Relaxed point defects in Sc2GeTe (R-3m)

Each is one defect in a periodic cell, named by the atoms that it adds and removes. Nearby atoms may have rearranged, and its site needn't be the most stable one. Unless it was free, the lattice is the bulk crystal's, which may come from another functional.

One Sc vacancy (Ge12Sc23Te12, net moment 1.3 μB), relaxed in r2SCAN:
47
Lattice="-8.0266 2.3171 -6.7086 -2.0066 -8.1098 -6.7086 10.0332 -22.0122 13.4173" pbc="T T T"
Te -8.028 -6.946 -10.084
Sc -5.988 -12.756 -8.187
Sc -6.05 -5.81 -8.189
Ge -4.008 -11.586 -6.711
Ge -6.018 -8.105 -6.711
Ge -4.037 -4.643 -6.712
Ge -6.039 -1.175 -6.712
Sc -4.015 -13.903 -5.241
Sc -2.01 -10.411 -5.225
Sc -4.002 -6.962 -5.225
Sc -6.028 -3.48 -5.242
Te -2.006 -12.744 -3.353
Te -4.012 -9.267 -3.368
Te -2.003 -5.796 -3.376
Te -4.02 -2.321 -3.358
Te -2.014 -19.699 -3.349
Sc 0.025 -18.554 -1.477
Sc -1.999 -15.057 -1.451
Sc 0.005 -11.552 -1.479
Sc -0.031 -4.652 -1.48
Sc -2.006 -1.158 -1.456
Ge -0.006 -20.857 0.007
Ge 2.051 -17.403 -0.029
Ge 0.013 -13.895 -0.003
Ge -2.006 -10.376 -0.029
Ge -0.049 -6.979 -0.03
Sc 1.996 -26.653 1.479
Sc -0.004 -23.196 1.473
Sc 2.004 -19.697 1.464
Sc 0.007 -16.213 1.462
Sc 2.035 -12.728 1.475
Sc -0.002 -9.269 1.468
Te 4.022 -25.483 3.343
Te 2.01 -22.009 3.355
Te 4.015 -18.535 3.363
Te 2 -15.066 3.36
Te 2.007 -8.109 3.356
Sc 4.01 -13.872 5.231
Sc 6.012 -24.334 5.264
Sc 4.016 -20.857 5.259
Sc 2.005 -17.374 5.259
Ge 2.009 -19.694 6.702
Ge 6.037 -19.694 6.706
Ge 4.023 -16.205 6.706
Sc 5.996 -22.003 8.182
Sc 6.029 -15.058 8.17
Te 8.031 -20.853 10.063
